Relaxed structures from a DFT study of interstitial H at the threading edge (a-type) dislocation in SiC (P63mc)

They can include metastable forms and reference structures, such as a clean host or a free molecule. Learned potentials proposed many of the starting structures, and made any amorphous part.

The defect in the dipole's cell (C240HSi240, charge +3), relaxed in r2SCAN:
481
Lattice="13.9724 -16.1839 0.0157 16.7774 16.1839 -0.0009 0 0 10.0766" pbc="T T T"
Si 19.754 -5.745 0.012
Si 3.012 -3.261 0.003
Si 11.865 -3.205 0.007
Si 9.962 -0.532 0.005
Si 12.972 -0.45 0.006
Si 16.026 -0.388 0.013
Si 23.33 -0.297 0.015
Si 7.633 2.07 0.015
Si 10.848 2.239 0.004
Si 8.999 4.904 0.004
Si 12.124 4.998 0.003
Si 21.183 5.197 0.007
Si 4.823 -0.753 0.057
Si 19.173 -0.262 0.056
C 5.972 -3.462 1.84
C 7.39 -1.005 1.787
C 22.601 2.498 1.849
C 19.714 2.594 1.843
C 14.819 -13.956 1.899
C 10.423 -11.255 1.887
C 13.488 -11.273 1.897
C 16.612 -11.295 1.908
C 9 -8.596 1.879
C 12.04 -8.612 1.89
C 15.115 -8.584 1.901
C 18.235 -8.567 1.909
C 21.33 -8.545 1.911
C 7.486 -6.013 1.869
C 10.517 -5.98 1.881
C 13.537 -5.906 1.895
C 16.624 -5.847 1.901
C 22.894 -5.753 1.904
C 19.764 -5.726 1.913
C 8.94 -3.414 1.868
C 3.039 -3.236 1.886
C 11.868 -3.227 1.896
C 14.899 -3.167 1.9
C 18.029 -3.06 1.906
C 24.612 -3.079 1.901
C 21.378 -2.916 1.9
C 4.731 -0.616 1.929
C 1.852 -0.478 1.871
C 10.059 -0.54 1.896
C 12.99 -0.457 1.891
C 16.001 -0.39 1.901
C 26.516 -0.414 1.898
C 29.589 -0.44 1.896
C 23.388 -0.317 1.91
C 18.993 -0.155 1.897
C 7.469 1.953 1.905
C 4.033 2.145 1.892
C 10.778 2.211 1.896
C 28.5 2.249 1.891
C 13.882 2.299 1.888
C 25.481 2.301 1.881
C 16.856 2.397 1.869
C 5.811 4.8 1.897
C 8.959 4.855 1.904
C 12.096 4.972 1.895
C 15.155 5.039 1.885
C 24.196 5.032 1.873
C 18.147 5.121 1.874
C 21.178 5.137 1.879
C 22.723 7.649 1.874
C 10.461 7.664 1.894
C 13.559 7.699 1.889
C 16.608 7.728 1.882
C 19.65 7.7 1.877
C 21.206 10.226 1.869
C 18.182 10.345 1.881
C 12.052 10.385 1.888
C 15.137 10.383 1.885
C 16.822 13.04 1.884
C 13.763 13.064 1.886
Si 13.198 -14.854 2.529
Si 11.916 -12.16 2.526
Si 15.007 -12.173 2.527
Si 10.501 -9.493 2.523
Si 13.566 -9.493 2.527
Si 16.665 -9.481 2.529
Si 19.789 -9.51 2.53
Si 9.007 -6.864 2.52
Si 5.949 -6.819 2.518
Si 12.041 -6.848 2.524
Si 15.098 -6.786 2.527
Si 18.217 -6.714 2.53
Si 21.325 -6.681 2.533
Si 7.466 -4.304 2.511
Si 4.454 -4.242 2.512
Si 10.455 -4.242 2.519
Si 13.426 -4.124 2.526
Si 16.517 -4.042 2.528
Si 26.14 -4.011 2.532
Si 19.721 -3.855 2.541
Si 22.973 -3.932 2.535
Si 5.981 -1.766 2.518
Si 8.827 -1.699 2.523
Si 3.218 -1.472 2.537
Si 11.601 -1.444 2.528
Si 14.577 -1.383 2.519
Si 17.682 -1.275 2.51
Si 24.895 -1.31 2.533
Si 27.998 -1.348 2.531
Si 5.514 1.099 2.51
Si 9.317 1.168 2.522
Si 2.33 1.278 2.512
Si 12.445 1.317 2.518
Si 15.474 1.391 2.513
Si 23.924 1.449 2.531
Si 26.917 1.357 2.527
Si 18.4 1.533 2.492
Si 7.401 3.862 2.513
Si 4.179 3.95 2.51
Si 10.589 4.015 2.516
Si 13.678 4.093 2.518
Si 25.646 4.073 2.522
Si 16.695 4.167 2.512
Si 22.662 4.24 2.526
Si 19.667 4.305 2.524
Si 8.919 6.712 2.52
Si 12.031 6.777 2.52
Si 15.098 6.816 2.519
Si 24.235 6.767 2.52
Si 18.124 6.855 2.519
Si 21.18 6.853 2.521
Si 19.667 9.425 2.519
Si 10.477 9.49 2.518
Si 13.586 9.485 2.518
Si 16.641 9.482 2.519
Si 18.278 12.095 2.521
Si 15.26 12.151 2.518
Si 17.07 14.81 2.516
Si 21.761 -1.166 2.594
Si 21.123 1.841 2.636
C 5.976 -1.835 4.324
C 13.25 -14.864 4.425
C 11.939 -12.172 4.42
C 15.029 -12.183 4.425
C 10.508 -9.504 4.413
C 13.574 -9.502 4.421
C 16.673 -9.489 4.43
C 19.79 -9.525 4.438
C 9.007 -6.871 4.402
C 12.036 -6.856 4.414
C 5.945 -6.826 4.397
C 15.095 -6.794 4.426
C 18.219 -6.72 4.437
C 21.329 -6.691 4.439
C 4.449 -4.266 4.38
C 7.462 -4.324 4.384
C 10.436 -4.251 4.399
C 13.401 -4.139 4.42
C 16.499 -4.049 4.432
C 26.163 -4.018 4.432
C 22.982 -3.949 4.445
C 19.735 -3.84 4.446
C 8.781 -1.717 4.393
C 3.254 -1.505 4.408
C 11.539 -1.474 4.417
C 14.503 -1.409 4.414
C 28.059 -1.358 4.423
C 17.591 -1.321 4.398
C 24.97 -1.318 4.418
C 5.591 1.091 4.428
C 9.259 1.166 4.43
C 2.39 1.271 4.418
C 12.382 1.304 4.423
C 26.969 1.343 4.418
C 15.407 1.381 4.417
C 23.976 1.423 4.41
C 18.307 1.57 4.4
C 21.137 1.701 4.373
C 4.196 3.938 4.417
C 7.401 3.854 4.42
C 10.574 4.001 4.419
C 13.657 4.076 4.417
C 25.662 4.059 4.415
C 16.672 4.162 4.41
C 22.675 4.224 4.401
C 19.654 4.279 4.401
C 8.919 6.7 4.422
C 12.028 6.765 4.419
C 15.093 6.806 4.413
C 18.12 6.845 4.402
C 21.176 6.842 4.397
C 24.238 6.763 4.403
C 19.665 9.413 4.395
C 10.483 9.478 4.422
C 13.595 9.477 4.415
C 16.648 9.473 4.406
C 15.286 12.142 4.409
C 18.294 12.081 4.399
C 17.122 14.797 4.41
C 21.851 -1.215 4.452
H 21.119 -0.509 4.856
Si 10.438 -11.263 5.045
Si 13.504 -11.281 5.046
Si 16.623 -11.303 5.046
Si 9.002 -8.604 5.041
Si 12.043 -8.62 5.044
Si 15.117 -8.594 5.047
Si 18.234 -8.576 5.049
Si 7.483 -6.034 5.037
Si 10.509 -5.992 5.042
Si 13.527 -5.922 5.045
Si 16.613 -5.859 5.049
Si 19.763 -5.749 5.05
Si 5.96 -3.516 5.037
Si 8.918 -3.445 5.043
Si 3.053 -3.267 5.033
Si 11.837 -3.252 5.045
Si 14.862 -3.186 5.047
Si 4.806 -0.668 5.01
Si 26.597 -0.424 5.045
Si 23.536 -0.328 5.033
Si 7.482 2.017 5.05
Si 4.07 2.138 5.042
Si 10.748 2.208 5.049
Si 28.541 2.24 5.048
Si 13.831 2.292 5.048
Si 25.52 2.291 5.048
Si 19.728 2.548 5.043
Si 22.606 2.474 5.034
Si 5.809 4.806 5.037
Si 8.964 4.859 5.032
Si 12.087 4.964 5.039
Si 15.137 5.036 5.041
Si 24.203 5.029 5.043
Si 18.143 5.112 5.043
Si 21.176 5.118 5.032
Si 22.719 7.638 5.038
Si 10.467 7.655 5.036
Si 13.56 7.692 5.038
Si 16.609 7.718 5.038
Si 19.648 7.689 5.037
Si 21.2 10.206 5.037
Si 18.188 10.33 5.035
Si 12.068 10.375 5.037
Si 15.15 10.372 5.037
Si 16.851 13.027 5.037
Si 13.799 13.054 5.035
Si 14.858 -13.963 5.052
Si 21.331 -8.557 5.052
Si 22.91 -5.776 5.052
Si 18.004 -3.084 5.057
Si 24.651 -3.09 5.053
Si 21.431 -2.984 5.071
Si 7.309 -1.072 5.127
Si 9.98 -0.566 5.064
Si 1.915 -0.492 5.058
Si 12.902 -0.47 5.053
Si 29.652 -0.451 5.053
Si 15.848 -0.375 5.057
Si 18.58 -0.054 5.145
Si 16.787 2.419 5.056
C 14.856 -13.964 6.943
C 13.5 -11.271 6.935
C 16.62 -11.303 6.94
C 10.437 -11.249 6.929
C 9.007 -8.579 6.92
C 12.042 -8.6 6.929
C 15.115 -8.586 6.939
C 18.234 -8.579 6.947
C 21.331 -8.553 6.95
C 7.488 -5.999 6.91
C 10.504 -5.952 6.921
C 13.527 -5.899 6.934
C 16.618 -5.851 6.945
C 19.754 -5.746 6.949
C 5.953 -3.498 6.893
C 8.887 -3.361 6.902
C 3.046 -3.268 6.903
C 11.825 -3.223 6.927
C 14.869 -3.166 6.936
C 18.008 -3.073 6.947
C 24.599 -3.067 6.947
C 5.145 -0.776 6.876
C 6.784 -0.81 6.89
C 9.815 -0.555 6.935
C 2.038 -0.501 6.938
C 12.873 -0.467 6.936
C 15.907 -0.406 6.934
C 26.595 -0.421 6.934
C 29.677 -0.448 6.939
C 18.939 -0.306 6.9
C 23.546 -0.339 6.908
C 4.091 2.124 6.937
C 7.578 2.084 6.94
C 10.791 2.226 6.942
C 28.535 2.246 6.935
C 13.871 2.296 6.937
C 25.514 2.299 6.932
C 16.858 2.375 6.936
C 19.735 2.586 6.901
C 22.628 2.55 6.894
C 5.824 4.793 6.937
C 8.988 4.894 6.928
C 12.104 4.984 6.93
C 15.159 5.039 6.927
C 18.153 5.127 6.918
C 24.206 5.058 6.919
C 21.179 5.178 6.899
C 10.466 7.678 6.932
C 13.563 7.707 6.928
C 16.611 7.734 6.92
C 19.645 7.717 6.911
C 22.723 7.673 6.912
C 21.197 10.229 6.908
C 18.183 10.347 6.914
C 12.053 10.396 6.93
C 15.145 10.39 6.923
C 16.849 13.04 6.918
C 13.779 13.068 6.923
C 22.881 -5.74 6.953
C 21.316 -2.882 6.963
Si 7.355 -2.571 7.545
Si 4.585 -2.485 7.542
Si 20.112 0.908 7.547
Si 22.33 0.852 7.536
Si 21.193 3.486 7.548
Si 16.505 -13.1 7.574
Si 13.346 -13.045 7.569
Si 11.987 -10.369 7.565
Si 15.076 -10.385 7.567
Si 18.223 -10.43 7.57
Si 8.963 -10.313 7.564
Si 7.49 -7.715 7.559
Si 10.526 -7.708 7.562
Si 13.568 -7.691 7.565
Si 16.662 -7.673 7.568
Si 19.776 -7.617 7.571
Si 5.959 -5.184 7.555
Si 8.972 -5.109 7.56
Si 11.975 -5.01 7.562
Si 15.029 -4.969 7.566
Si 18.137 -4.894 7.568
Si 24.488 -4.87 7.569
Si 21.313 -4.786 7.576
Si 10.259 -2.337 7.56
Si 13.266 -2.26 7.563
Si 16.336 -2.203 7.567
Si 26.252 -2.195 7.566
Si 19.519 -2.083 7.558
Si 23.075 -2.086 7.567
Si 3.755 0.35 7.565
Si 8.109 0.339 7.568
Si 0.556 0.451 7.559
Si 11.239 0.452 7.571
Si 14.287 0.521 7.575
Si 25.152 0.536 7.568
Si 28.201 0.479 7.569
Si 17.271 0.622 7.593
Si 5.828 2.929 7.572
Si 9.119 3.09 7.563
Si 12.273 3.197 7.566
Si 27.065 3.173 7.568
Si 15.31 3.269 7.571
Si 24.126 3.329 7.559
Si 18.248 3.401 7.563
Si 7.383 5.771 7.557
Si 10.515 5.859 7.558
Si 13.608 5.922 7.56
Si 16.636 5.984 7.561
Si 19.656 6.001 7.558
Si 22.713 5.96 7.559
Si 21.188 8.515 7.556
Si 8.902 8.59 7.557
Si 12.016 8.595 7.557
Si 15.093 8.618 7.558
Si 18.14 8.601 7.556
Si 19.729 11.167 7.554
Si 13.63 11.286 7.555
Si 16.701 11.268 7.555
Si 18.424 13.909 7.554
Si 15.377 13.961 7.553
C 8.952 -10.309 9.443
C 7.493 -7.699 9.437
C 10.526 -7.7 9.448
C 5.963 -5.152 9.427
C 8.989 -5.091 9.44
C 4.53 -2.465 9.431
C 7.413 -2.54 9.398
C 3.569 0.378 9.435
C 8.305 0.368 9.421
C 20.406 0.895 9.429
C 22.036 0.858 9.425
C 24.093 3.328 9.429
C 18.29 3.398 9.426
C 21.197 3.531 9.414
C 16.65 5.987 9.444
C 19.66 6.017 9.437
C 22.717 5.976 9.435
C 21.193 8.527 9.437
C 15.091 8.626 9.449
C 18.137 8.61 9.443
C 19.717 11.177 9.444
C 16.686 11.28 9.448
C 18.376 13.922 9.444
C 15.331 13.972 9.447
C 14.432 -15.721 9.459
C 16.474 -13.092 9.474
C 13.308 -13.037 9.462
C 11.972 -10.362 9.456
C 15.064 -10.378 9.467
C 18.223 -10.433 9.477
C 13.569 -7.679 9.461
C 16.666 -7.664 9.47
C 19.775 -7.603 9.477
C 22.873 -7.586 9.476
C 11.99 -4.989 9.457
C 15.047 -4.951 9.463
C 18.151 -4.875 9.47
C 24.473 -4.86 9.469
C 21.313 -4.776 9.48
C 10.306 -2.309 9.451
C 13.318 -2.239 9.459
C 16.392 -2.181 9.466
C 26.204 -2.186 9.465
C 19.58 -2.059 9.479
C 23.022 -2.086 9.47
C 11.352 0.472 9.452
C 14.397 0.534 9.46
C 25.02 0.546 9.464
C 28.118 0.488 9.461
C 17.45 0.613 9.459
C 5.831 2.878 9.472
C 9.145 3.094 9.475
C 12.316 3.209 9.461
C 27.027 3.183 9.451
C 15.359 3.279 9.45
C 7.383 5.771 9.465
C 10.522 5.865 9.463
C 13.621 5.931 9.454
C 12.013 8.604 9.455
C 13.613 11.296 9.45
Si 14.802 -13.955 10.086
Si 13.479 -11.261 10.085
Si 16.601 -11.293 10.088
Si 10.417 -11.237 10.082
Si 9 -8.573 10.078
Si 12.037 -8.592 10.081
Si 15.111 -8.576 10.085
Si 18.232 -8.571 10.087
Si 21.33 -8.544 10.089
Si 7.489 -5.981 10.074
Si 10.513 -5.949 10.077
Si 13.538 -5.888 10.082
Si 16.627 -5.84 10.083
Si 22.882 -5.741 10.082
Si 5.957 -3.439 10.051
Si 8.92 -3.352 10.068
Si 14.906 -3.15 10.083
Si 18.043 -3.055 10.081
Si 24.573 -3.056 10.08
Si 21.322 -2.913 10.068
Si 7.121 -0.835 10.075
Si 1.905 -0.49 10.063
Si 26.495 -0.408 10.086
Si 29.594 -0.438 10.086
Si 4.028 2.126 10.073
Si 13.931 2.312 10.08
Si 25.458 2.314 10.079
Si 28.484 2.257 10.084
Si 16.926 2.39 10.072
Si 22.565 2.537 10.057
Si 19.811 2.574 10.057
Si 5.823 4.796 10.073
Si 15.179 5.053 10.077
Si 18.178 5.13 10.075
Si 24.187 5.056 10.075
Si 10.47 7.685 10.075
Si 13.566 7.716 10.076
Si 16.615 7.739 10.077
Si 19.65 7.73 10.078
Si 22.727 7.683 10.076
Si 21.202 10.247 10.073
Si 12.043 10.403 10.072
Si 15.133 10.397 10.075
Si 18.173 10.352 10.076
Si 13.745 13.078 10.072
Si 16.813 13.05 10.075

The defect in the dipole's cell (C240HSi240, charge -1), relaxed in r2SCAN:
481
Lattice="13.9724 -16.1839 0.0157 16.7774 16.1839 -0.0009 0 0 10.0766" pbc="T T T"
Si 7.482 -5.984 0.006
Si 3.009 -3.277 0.006
Si 8.899 -3.334 0.01
Si 11.846 -3.198 0.009
Si 9.938 -0.521 0.007
Si 12.948 -0.441 0.007
Si 16.005 -0.378 0.013
Si 23.375 -0.293 0.032
Si 4.053 2.115 0.009
Si 7.644 2.105 0.022
Si 19.817 2.543 0.008
Si 22.562 2.509 0.02
Si 24.182 5.037 0.008
Si 18.186 5.105 0.006
Si 21.185 5.169 0.016
Si 19.653 7.709 0.005
Si 22.725 7.667 0.006
Si 16.816 13.041 0
Si 4.804 -0.776 0.077
Si 7.107 -0.803 0.111
Si 19.133 -0.253 0.105
C 14.855 -13.963 1.898
C 10.432 -11.254 1.89
C 13.501 -11.273 1.897
C 16.633 -11.304 1.906
C 8.994 -8.605 1.886
C 12.037 -8.607 1.893
C 15.117 -8.584 1.899
C 18.236 -8.548 1.905
C 21.331 -8.52 1.907
C 7.48 -6.019 1.878
C 10.498 -5.968 1.888
C 13.524 -5.905 1.896
C 16.613 -5.837 1.898
C 19.762 -5.691 1.91
C 22.893 -5.719 1.902
C 5.955 -3.48 1.851
C 8.9 -3.368 1.886
C 3.024 -3.272 1.888
C 11.841 -3.225 1.897
C 14.87 -3.165 1.899
C 24.636 -3.077 1.901
C 17.996 -3.044 1.907
C 21.385 -2.829 1.898
C 7.285 -0.76 1.938
C 4.673 -0.685 1.927
C 1.844 -0.495 1.874
C 10.015 -0.543 1.886
C 12.938 -0.453 1.891
C 15.917 -0.394 1.895
C 26.58 -0.415 1.896
C 29.613 -0.445 1.895
C 23.555 -0.322 1.896
C 18.847 -0.146 1.914
C 4.112 2.1 1.895
C 7.502 2.063 1.904
C 10.764 2.22 1.894
C 13.863 2.303 1.884
C 25.515 2.307 1.881
C 28.53 2.251 1.891
C 16.832 2.402 1.865
C 22.585 2.446 1.884
C 19.758 2.508 1.864
C 5.82 4.827 1.892
C 8.972 4.898 1.9
C 12.095 4.982 1.891
C 15.151 5.038 1.883
C 24.188 5.008 1.883
C 18.166 5.082 1.88
C 21.183 5.105 1.884
C 22.721 7.632 1.881
C 10.465 7.688 1.891
C 13.562 7.7 1.887
C 16.616 7.706 1.884
C 19.654 7.675 1.882
C 21.2 10.205 1.876
C 18.181 10.32 1.884
C 12.061 10.388 1.885
C 15.144 10.371 1.885
C 16.826 13.026 1.887
C 13.778 13.059 1.887
Si 13.222 -14.86 2.525
Si 11.924 -12.162 2.524
Si 15.023 -12.179 2.522
Si 10.499 -9.497 2.525
Si 13.566 -9.492 2.525
Si 16.674 -9.481 2.524
Si 19.79 -9.491 2.523
Si 8.996 -6.871 2.524
Si 5.945 -6.837 2.524
Si 12.027 -6.84 2.525
Si 15.093 -6.78 2.525
Si 18.217 -6.686 2.525
Si 21.324 -6.645 2.525
Si 4.449 -4.261 2.516
Si 7.45 -4.304 2.517
Si 10.414 -4.216 2.523
Si 13.403 -4.119 2.525
Si 16.501 -4.025 2.525
Si 26.147 -4.008 2.529
Si 22.958 -3.865 2.526
Si 19.725 -3.778 2.534
Si 5.971 -1.779 2.511
Si 8.717 -1.621 2.522
Si 3.192 -1.51 2.533
Si 11.55 -1.437 2.521
Si 14.522 -1.374 2.517
Si 24.963 -1.302 2.523
Si 28.031 -1.348 2.528
Si 17.6 -1.248 2.519
Si 5.72 0.972 2.469
Si 9.278 1.182 2.505
Si 2.379 1.255 2.504
Si 12.426 1.323 2.514
Si 15.457 1.389 2.512
Si 23.957 1.444 2.517
Si 26.941 1.355 2.525
Si 18.373 1.525 2.492
Si 4.213 3.921 2.499
Si 7.418 3.904 2.499
Si 10.587 4.026 2.51
Si 13.675 4.092 2.514
Si 25.651 4.067 2.521
Si 16.693 4.154 2.511
Si 19.693 4.222 2.525
Si 22.65 4.17 2.531
Si 8.925 6.739 2.513
Si 24.228 6.741 2.524
Si 12.031 6.786 2.515
Si 15.099 6.807 2.518
Si 18.134 6.818 2.521
Si 21.181 6.817 2.526
Si 19.667 9.398 2.522
Si 10.475 9.516 2.513
Si 13.589 9.483 2.516
Si 16.644 9.46 2.52
Si 15.265 12.141 2.517
Si 18.272 12.069 2.521
Si 17.076 14.801 2.515
Si 21.815 -0.915 2.562
Si 21.132 1.471 2.592
C 5.954 -1.867 4.329
C 13.267 -14.865 4.425
C 11.945 -12.17 4.42
C 15.04 -12.184 4.423
C 10.507 -9.506 4.416
C 13.575 -9.498 4.421
C 16.679 -9.486 4.427
C 19.792 -9.508 4.433
C 8.999 -6.881 4.408
C 12.026 -6.852 4.417
C 5.943 -6.842 4.404
C 15.089 -6.786 4.425
C 18.217 -6.699 4.432
C 21.328 -6.666 4.434
C 4.444 -4.288 4.389
C 7.452 -4.333 4.393
C 10.411 -4.243 4.406
C 13.382 -4.134 4.42
C 16.485 -4.032 4.43
C 26.176 -4.018 4.431
C 22.995 -3.934 4.439
C 19.734 -3.8 4.441
C 8.747 -1.7 4.402
C 3.236 -1.531 4.407
C 11.514 -1.465 4.416
C 14.481 -1.396 4.415
C 28.079 -1.36 4.423
C 17.548 -1.277 4.413
C 25.011 -1.316 4.418
C 21.923 -1.203 4.43
C 5.658 1.055 4.415
C 9.249 1.179 4.423
C 2.414 1.259 4.415
C 12.367 1.312 4.42
C 26.982 1.346 4.42
C 15.388 1.379 4.417
C 23.981 1.418 4.409
C 18.273 1.612 4.394
C 21.08 1.622 4.41
C 4.215 3.929 4.41
C 7.408 3.875 4.414
C 10.57 4.013 4.414
C 13.651 4.079 4.415
C 25.666 4.055 4.416
C 16.66 4.167 4.409
C 22.662 4.183 4.409
C 19.655 4.273 4.403
C 8.919 6.721 4.417
C 24.233 6.742 4.41
C 12.026 6.772 4.415
C 15.09 6.806 4.412
C 18.119 6.831 4.405
C 21.178 6.823 4.404
C 19.664 9.393 4.401
C 10.486 9.491 4.418
C 13.597 9.477 4.413
C 16.648 9.46 4.407
C 15.291 12.134 4.409
C 18.29 12.061 4.401
C 17.125 14.786 4.411
H 21.177 -0.507 4.844
Si 14.881 -13.97 5.046
Si 10.439 -11.267 5.045
Si 13.511 -11.281 5.043
Si 16.637 -11.308 5.039
Si 8.995 -8.615 5.045
Si 12.038 -8.617 5.044
Si 15.118 -8.589 5.043
Si 18.236 -8.558 5.043
Si 21.331 -8.532 5.044
Si 7.477 -6.039 5.043
Si 10.493 -5.985 5.044
Si 13.516 -5.914 5.044
Si 16.608 -5.838 5.045
Si 22.914 -5.75 5.044
Si 19.761 -5.707 5.041
Si 5.952 -3.526 5.047
Si 8.892 -3.425 5.049
Si 3.049 -3.287 5.035
Si 11.815 -3.242 5.043
Si 14.844 -3.17 5.043
Si 24.666 -3.078 5.047
Si 17.986 -3.034 5.049
Si 4.79 -0.702 5.001
Si 12.887 -0.467 5.047
Si 15.873 -0.387 5.047
Si 26.618 -0.425 5.044
Si 23.558 -0.336 5.028
Si 18.749 -0.033 5.028
Si 7.493 2.02 5.037
Si 4.11 2.114 5.021
Si 10.741 2.212 5.038
Si 28.554 2.239 5.046
Si 13.826 2.286 5.042
Si 25.518 2.284 5.047
Si 22.563 2.418 5.033
Si 19.713 2.541 5.037
Si 5.819 4.815 5.029
Si 8.964 4.874 5.026
Si 12.086 4.968 5.033
Si 15.136 5.034 5.038
Si 24.19 4.999 5.044
Si 18.144 5.094 5.04
Si 21.175 5.094 5.035
Si 22.717 7.621 5.042
Si 10.469 7.67 5.031
Si 13.562 7.694 5.036
Si 16.612 7.706 5.038
Si 19.65 7.668 5.039
Si 21.198 10.19 5.041
Si 18.19 10.314 5.037
Si 12.074 10.383 5.035
Si 15.156 10.367 5.036
Si 16.857 13.018 5.036
Si 13.811 13.056 5.033
Si 21.458 -2.936 5.052
Si 7.264 -1.024 5.099
Si 9.952 -0.561 5.064
Si 1.918 -0.505 5.056
Si 29.666 -0.454 5.052
Si 16.776 2.415 5.053
C 14.871 -13.964 6.94
C 13.506 -11.269 6.933
C 16.629 -11.301 6.935
C 10.44 -11.249 6.93
C 9.003 -8.586 6.925
C 12.039 -8.597 6.931
C 15.116 -8.581 6.936
C 18.234 -8.564 6.942
C 21.332 -8.534 6.944
C 7.483 -6.005 6.918
C 10.492 -5.95 6.926
C 13.518 -5.895 6.934
C 16.612 -5.839 6.942
C 19.752 -5.723 6.943
C 22.884 -5.724 6.947
C 5.952 -3.502 6.908
C 8.867 -3.352 6.916
C 3.042 -3.284 6.905
C 11.809 -3.218 6.927
C 14.853 -3.159 6.934
C 17.995 -3.059 6.944
C 24.613 -3.061 6.944
C 5.13 -0.785 6.876
C 6.768 -0.809 6.89
C 2.041 -0.509 6.938
C 9.796 -0.546 6.941
C 12.856 -0.461 6.933
C 29.689 -0.45 6.94
C 15.89 -0.403 6.929
C 26.614 -0.418 6.935
C 18.923 -0.296 6.872
C 23.569 -0.334 6.911
C 4.109 2.118 6.925
C 7.579 2.095 6.935
C 10.784 2.235 6.934
C 28.547 2.248 6.935
C 13.861 2.3 6.933
C 25.522 2.301 6.932
C 16.849 2.373 6.934
C 22.626 2.532 6.902
C 19.731 2.575 6.91
C 5.829 4.807 6.93
C 8.989 4.909 6.922
C 12.102 4.991 6.926
C 15.156 5.037 6.926
C 24.205 5.044 6.924
C 18.154 5.113 6.92
C 21.18 5.16 6.906
C 10.468 7.691 6.928
C 13.565 7.707 6.926
C 16.613 7.723 6.922
C 19.648 7.701 6.915
C 22.723 7.66 6.918
C 21.197 10.216 6.914
C 18.184 10.332 6.917
C 12.059 10.399 6.928
C 15.15 10.383 6.924
C 16.853 13.03 6.919
C 13.789 13.066 6.922
C 21.323 -2.862 6.954
Si 4.578 -2.495 7.546
Si 16.524 -13.105 7.568
Si 13.359 -13.047 7.566
Si 11.988 -10.37 7.564
Si 15.082 -10.384 7.564
Si 18.228 -10.419 7.565
Si 8.959 -10.323 7.566
Si 7.486 -7.722 7.565
Si 10.518 -7.707 7.565
Si 13.564 -7.687 7.564
Si 16.66 -7.659 7.564
Si 19.776 -7.592 7.564
Si 22.877 -7.573 7.568
Si 5.955 -5.188 7.565
Si 8.959 -5.1 7.568
Si 11.963 -5.004 7.563
Si 15.02 -4.957 7.563
Si 18.132 -4.87 7.564
Si 24.494 -4.857 7.566
Si 21.314 -4.752 7.57
Si 7.339 -2.548 7.57
Si 10.241 -2.329 7.565
Si 13.25 -2.251 7.562
Si 16.322 -2.187 7.564
Si 26.265 -2.189 7.566
Si 23.087 -2.073 7.569
Si 19.501 -2.046 7.554
Si 3.758 0.342 7.566
Si 8.082 0.34 7.586
Si 0.567 0.447 7.559
Si 11.224 0.457 7.569
Si 14.281 0.52 7.568
Si 25.169 0.538 7.567
Si 28.218 0.48 7.568
Si 17.282 0.606 7.567
Si 22.329 0.835 7.551
Si 20.107 0.889 7.554
Si 5.838 2.935 7.568
Si 9.119 3.1 7.557
Si 12.27 3.198 7.56
Si 27.073 3.17 7.566
Si 15.309 3.261 7.568
Si 24.121 3.311 7.566
Si 18.248 3.382 7.569
Si 21.19 3.462 7.559
Si 7.386 5.788 7.551
Si 10.517 5.871 7.553
Si 13.611 5.921 7.557
Si 22.711 5.943 7.565
Si 16.641 5.97 7.561
Si 19.659 5.982 7.563
Si 21.189 8.501 7.561
Si 12.022 8.602 7.554
Si 15.099 8.612 7.557
Si 18.144 8.586 7.558
Si 19.729 11.154 7.557
Si 13.639 11.288 7.554
Si 16.707 11.26 7.555
Si 18.426 13.9 7.555
Si 15.387 13.96 7.553
C 8.95 -10.317 9.449
C 7.489 -7.704 9.445
C 5.96 -5.155 9.436
C 4.521 -2.48 9.429
C 7.396 -2.505 9.436
C 3.57 0.372 9.434
C 8.276 0.38 9.442
C 11.33 0.481 9.45
C 17.425 0.615 9.442
C 22.042 0.833 9.444
C 20.402 0.866 9.442
C 15.351 3.279 9.446
C 24.092 3.312 9.44
C 18.294 3.381 9.435
C 21.2 3.508 9.426
C 16.655 5.974 9.447
C 19.664 6 9.442
C 22.717 5.962 9.442
C 21.194 8.516 9.443
C 15.098 8.618 9.45
C 18.141 8.595 9.446
C 19.716 11.161 9.446
C 13.622 11.295 9.45
C 16.691 11.27 9.449
C 18.377 13.913 9.446
C 15.341 13.968 9.448
C 14.444 -15.722 9.458
C 16.497 -13.095 9.471
C 13.326 -13.036 9.461
C 11.977 -10.36 9.457
C 15.073 -10.377 9.465
C 18.228 -10.42 9.472
C 10.519 -7.698 9.453
C 13.566 -7.676 9.461
C 16.663 -7.655 9.466
C 19.774 -7.583 9.472
C 22.876 -7.568 9.472
C 8.976 -5.081 9.451
C 11.978 -4.987 9.459
C 15.036 -4.945 9.462
C 18.142 -4.862 9.467
C 24.482 -4.852 9.466
C 21.313 -4.753 9.476
C 10.29 -2.304 9.454
C 13.299 -2.234 9.46
C 16.372 -2.175 9.465
C 26.221 -2.183 9.466
C 23.04 -2.079 9.47
C 19.563 -2.047 9.481
C 14.37 0.538 9.455
C 28.141 0.491 9.459
C 25.053 0.552 9.457
C 5.842 2.895 9.465
C 9.15 3.117 9.464
C 12.308 3.216 9.456
C 27.042 3.184 9.451
C 7.386 5.79 9.459
C 10.526 5.882 9.457
C 13.623 5.933 9.451
C 12.02 8.61 9.452
Si 14.821 -13.958 10.085
Si 13.485 -11.262 10.083
Si 16.614 -11.295 10.085
Si 10.419 -11.241 10.082
Si 8.993 -8.581 10.084
Si 12.033 -8.59 10.082
Si 15.112 -8.573 10.082
Si 18.234 -8.556 10.083
Si 21.331 -8.523 10.085
Si 10.5 -5.942 10.083
Si 13.529 -5.883 10.082
Si 16.622 -5.826 10.08
Si 19.754 -5.716 10.087
Si 22.881 -5.715 10.082
Si 5.952 -3.439 10.065
Si 14.891 -3.139 10.084
Si 18.03 -3.034 10.086
Si 24.582 -3.045 10.084
Si 21.318 -2.872 10.083
Si 1.91 -0.497 10.068
Si 26.518 -0.403 10.088
Si 29.606 -0.44 10.086
Si 10.842 2.248 10.079
Si 13.924 2.313 10.077
Si 25.469 2.312 10.08
Si 28.497 2.256 10.082
Si 16.922 2.379 10.07
Si 5.829 4.808 10.069
Si 9.005 4.924 10.076
Si 12.124 5.003 10.075
Si 15.181 5.045 10.076
Si 10.473 7.701 10.071
Si 13.57 7.715 10.073
Si 16.621 7.721 10.078
Si 21.201 10.234 10.08
Si 18.174 10.334 10.078
Si 12.048 10.41 10.069
Si 15.138 10.389 10.074
Si 13.753 13.078 10.073
